Relaxed crystal structures

Ga2(HPO3)3 (P63/m), relaxed in r2SCAN:
{"group": "P6_3/m", "cell": {"a": 7.942, "c": 7.253}, "sites": [["Ga", "4f", "1/3", "2/3", 0.0504], ["H", "6h", 0.0262, 0.1829, 0.25], ["P", "6h", 0.3568, 0.0475, 0.25], ["O", "6h", 0.1297, 0.5188, 0.25], ["O", "12i", 0.1642, 0.7317, 0.5739]]}

KHf2(PO4)3 (R-3c), relaxed in r2SCAN:
{"group": "R-3c", "cell": {"a": 8.73, "c": 23.877}, "sites": [["K", "6b", 0, 0, 0], ["Hf", "12c", 0, 0, 0.1494], ["P", "18e", 0.287, 0, 0.25], ["O", "36f", 0.0258, 0.1982, 0.9041], ["O", "36f", 0.0431, 0.2103, 0.1987]]}

AlSiP (P3m1), no spin, relaxed in r2SCAN:
{"group": "P3m1", "cell": {"a": 3.866, "c": 28.467}, "sites": [["Al", "1a", 0, 0, 0], ["P", "1b", "1/3", "2/3", 0.0288], ["Al", "1b", "1/3", "2/3", 0.1114], ["P", "1c", "2/3", "1/3", 0.1401], ["Al", "1c", "2/3", "1/3", 0.2226], ["P", "1a", 0, 0, 0.2513], ["Al", "1a", 0, 0, 0.3339], ["P", "1b", "1/3", "2/3", 0.3625], ["Al", "1b", "1/3", "2/3", 0.4451], ["P", "1c", "2/3", "1/3", 0.4738], ["Al", "1c", "2/3", "1/3", 0.5564], ["P", "1a", 0, 0, 0.5849], ["Si", "1a", 0, 0, 0.6654], ["Si", "1b", "1/3", "2/3", 0.6925], ["Si", "1b", "1/3", "2/3", 0.7755], ["Si", "1c", "2/3", "1/3", 0.8027], ["Si", "1c", "2/3", "1/3", 0.8856], ["Si", "1a", 0, 0, 0.913]]}
